Relaxed structures from a DFT study of HfF4 adsorbed on β-Si3N4(0001) with 6.0 F and 6.0 NH per nm²

They can include metastable forms and reference structures, such as a clean host or a free molecule. Learned potentials proposed many of the starting structures, and made any amorphous part.

A slab (F13H27HfN60Si45), relaxed in r2SCAN+rVV10 with the first 60 atoms held:
146
Lattice="13.1581 0 0 -6.5791 11.3953 0 0 0 29" pbc="T T F"
H 10.907 0.976 5
H 6.859 1.361 5
H 1.971 1.461 5
H 4.328 4.775 5
H 0.28 5.159 5
H 8.55 5.26 5
H -2.251 8.573 5
H 6.859 8.957 5
H 1.971 9.058 5
H 4.546 1.866 5.36
H -0.657 2.727 5.36
H 9.268 3.005 5.359
H -2.033 5.664 5.36
H 5.922 6.525 5.36
H 2.689 6.803 5.359
H 4.546 9.463 5.36
H -0.657 10.323 5.36
H -3.89 10.602 5.359
N 8.772 0 6.197
Si 10.487 0.212 6.197
Si 7.731 1.379 6.197
Si 1.52 2.207 6.197
N -0.203 2.392 6.197
N 4.609 2.426 6.197
N 8.752 2.779 6.197
N 2.193 3.798 6.197
Si 3.908 4.011 6.197
Si 1.152 5.177 6.197
Si 8.099 6.006 6.197
N -1.97 6.225 6.197
N 6.376 6.191 6.197
N 2.173 6.577 6.197
N -4.386 7.597 6.197
Si -2.672 7.809 6.197
Si 7.731 8.975 6.197
Si 1.52 9.804 6.197
N -0.203 9.989 6.197
N 4.609 10.023 6.197
N -4.406 10.375 6.197
N 4.386 0 7.649
N 10.985 1.02 7.649
N 1.97 1.372 7.649
N 6.782 1.406 7.649
Si 5.059 1.591 7.649
Si -1.152 2.42 7.649
Si 9.251 3.586 7.649
N -2.193 3.799 7.649
N 4.406 4.818 7.649
N 0.203 5.205 7.649
N 8.549 5.171 7.649
Si -1.52 5.389 7.649
Si 5.427 6.218 7.649
Si 2.672 7.384 7.649
N 4.386 7.597 7.649
N -2.173 8.617 7.649
N 1.97 8.969 7.649
N 6.782 9.003 7.649
Si 5.059 9.188 7.649
Si -1.152 10.017 7.649
Si -3.908 11.183 7.649
N 8.773 0.001 9.106
Si 10.491 0.202 9.094
Si 7.741 1.385 9.083
Si 1.51 2.21 9.093
N -0.219 2.385 9.105
N 4.622 2.416 9.104
N 8.755 2.795 9.105
N 2.193 3.798 9.103
Si 3.909 4.001 9.093
Si 1.16 5.183 9.093
Si 8.089 6.01 9.092
N -1.958 6.214 9.105
N 6.361 6.185 9.104
N 2.176 6.592 9.104
N -4.386 7.597 9.103
Si -2.669 7.799 9.093
Si 7.739 8.982 9.092
Si 1.51 9.806 9.093
N -0.218 9.985 9.107
N 4.623 10.013 9.105
N -4.403 10.391 9.104
N 10.948 1.027 10.54
N 1.995 1.398 10.536
N 6.79 1.369 10.526
N 4.373 4.825 10.536
N 0.214 5.168 10.536
N 8.573 5.197 10.536
N -2.21 8.625 10.538
N 2.004 8.998 10.535
N 6.793 8.966 10.536
Si 5.067 1.589 10.573
Si -1.161 2.406 10.573
Si 9.246 3.607 10.57
Si -1.502 5.388 10.572
Si 5.418 6.202 10.572
Si 2.667 7.399 10.571
Si 5.078 9.183 10.57
Si -1.161 10 10.577
Si -3.916 11.197 10.572
N -2.192 3.798 10.673
N 4.387 7.595 10.672
N -2.194 11.394 10.675
Si 7.757 1.342 11.931
N -0.141 2.351 11.947
N 4.606 2.498 11.949
N 8.685 2.745 11.946
N 6.439 6.149 11.946
N -1.968 6.298 11.946
N 2.107 6.542 11.944
N -0.137 9.942 11.948
N 4.616 10.092 11.947
N -4.473 10.339 11.946
Si 10.476 0.225 11.987
Si 1.546 2.217 11.983
Si 3.884 4.03 11.984
Si 1.147 5.148 11.983
Si 8.126 6.015 11.984
Si -2.695 7.826 11.983
Si 7.726 8.945 11.983
Si 1.548 9.802 11.987
N 2.192 3.798 12.132
N 8.772 7.595 12.134
N 2.197 11.39 12.144
H 4.537 1.973 12.815
H -0.606 2.59 12.815
H 9.125 3.005 12.822
H -1.933 5.778 12.815
H 5.971 6.38 12.813
H 2.542 6.828 12.812
H 4.645 9.569 12.813
H -0.595 10.068 12.844
H -4.041 10.63 12.815
F 6.743 1.328 13.21
F 2.05 1.393 13.249
F 4.345 4.882 13.248
F 2.068 8.986 13.248
F 10.927 1.069 13.259
F 0.185 5.125 13.252
F 8.625 5.19 13.251
F -2.234 8.672 13.252
F 6.765 8.921 13.253
F 0.039 10.656 14.916
F 4.911 1.923 15.007
F 8.159 2.073 15.315
Hf 6.548 1.075 15.499
F 6.382 0.908 17.368

A slab (F13H27HfN60Si45), relaxed in r2SCAN+rVV10 with the first 60 atoms held:
146
Lattice="13.1581 0 0 -6.5791 11.3953 0 0 0 29" pbc="T T F"
H 10.907 0.976 5
H 6.859 1.361 5
H 1.971 1.461 5
H 4.328 4.775 5
H 0.28 5.159 5
H 8.55 5.26 5
H -2.251 8.573 5
H 6.859 8.957 5
H 1.971 9.058 5
H 4.546 1.866 5.36
H -0.657 2.727 5.36
H 9.268 3.005 5.359
H -2.033 5.664 5.36
H 5.922 6.525 5.36
H 2.689 6.803 5.359
H 4.546 9.463 5.36
H -0.657 10.323 5.36
H -3.89 10.602 5.359
N 8.772 0 6.197
Si 10.487 0.212 6.197
Si 7.731 1.379 6.197
Si 1.52 2.207 6.197
N -0.203 2.392 6.197
N 4.609 2.426 6.197
N 8.752 2.779 6.197
N 2.193 3.798 6.197
Si 3.908 4.011 6.197
Si 1.152 5.177 6.197
Si 8.099 6.006 6.197
N -1.97 6.225 6.197
N 6.376 6.191 6.197
N 2.173 6.577 6.197
N -4.386 7.597 6.197
Si -2.672 7.809 6.197
Si 7.731 8.975 6.197
Si 1.52 9.804 6.197
N -0.203 9.989 6.197
N 4.609 10.023 6.197
N -4.406 10.375 6.197
N 4.386 0 7.649
N 10.985 1.02 7.649
N 1.97 1.372 7.649
N 6.782 1.406 7.649
Si 5.059 1.591 7.649
Si -1.152 2.42 7.649
Si 9.251 3.586 7.649
N -2.193 3.799 7.649
N 4.406 4.818 7.649
N 0.203 5.205 7.649
N 8.549 5.171 7.649
Si -1.52 5.389 7.649
Si 5.427 6.218 7.649
Si 2.672 7.384 7.649
N 4.386 7.597 7.649
N -2.173 8.617 7.649
N 1.97 8.969 7.649
N 6.782 9.003 7.649
Si 5.059 9.188 7.649
Si -1.152 10.017 7.649
Si -3.908 11.183 7.649
N 8.773 0.001 9.106
Si 10.491 0.202 9.093
Si 7.741 1.385 9.082
Si 1.51 2.21 9.093
N -0.219 2.385 9.105
N 4.622 2.416 9.104
N 8.755 2.795 9.105
N 2.193 3.798 9.103
Si 3.909 4.001 9.093
Si 1.159 5.183 9.093
Si 8.089 6.01 9.092
N -1.958 6.214 9.104
N 6.361 6.185 9.104
N 2.176 6.592 9.104
N -4.386 7.597 9.103
Si -2.669 7.799 9.093
Si 7.739 8.982 9.092
Si 1.51 9.806 9.093
N -0.218 9.984 9.107
N 4.622 10.013 9.105
N -4.403 10.391 9.104
N 10.948 1.027 10.54
N 1.995 1.398 10.536
N 6.789 1.368 10.524
N 4.373 4.825 10.536
N 0.213 5.168 10.535
N 8.573 5.197 10.536
N -2.21 8.625 10.537
N 2.004 8.998 10.534
N 6.793 8.966 10.535
Si 5.067 1.588 10.572
Si -1.161 2.405 10.573
Si 9.246 3.607 10.57
Si -1.502 5.388 10.572
Si 5.418 6.203 10.571
Si 2.666 7.399 10.57
Si 5.078 9.182 10.57
Si -1.161 10 10.577
Si -3.916 11.197 10.572
N -2.193 3.798 10.673
N 4.387 7.595 10.671
N -2.194 11.393 10.675
Si 7.756 1.341 11.928
N -0.141 2.35 11.947
N 4.606 2.499 11.948
N 8.684 2.745 11.945
N 6.439 6.149 11.945
N -1.968 6.298 11.946
N 2.106 6.542 11.943
N -0.137 9.942 11.948
N 4.615 10.092 11.947
N -4.473 10.339 11.946
Si 10.475 0.225 11.987
Si 1.546 2.217 11.982
Si 3.884 4.031 11.983
Si 1.147 5.148 11.982
Si 8.125 6.015 11.983
Si -2.695 7.826 11.983
Si 7.726 8.945 11.982
Si 1.547 9.802 11.986
N 2.192 3.798 12.132
N 8.771 7.595 12.133
N 2.196 11.39 12.144
H 4.541 1.973 12.814
H -0.606 2.589 12.815
H 9.121 3.004 12.823
H -1.933 5.779 12.815
H 5.97 6.378 12.813
H 2.541 6.829 12.812
H 4.645 9.569 12.813
H -0.595 10.072 12.844
H -4.041 10.629 12.814
F 6.735 1.324 13.202
F 2.051 1.394 13.249
F 4.344 4.882 13.248
F 2.069 8.985 13.248
F 10.928 1.067 13.258
F 0.185 5.125 13.251
F 8.623 5.19 13.251
F -2.235 8.672 13.252
F 6.765 8.921 13.253
F 0.069 10.669 14.926
F 4.997 1.965 15.071
F 8.256 2.064 15.224
Hf 6.638 1.094 15.495
F 6.563 0.946 17.373
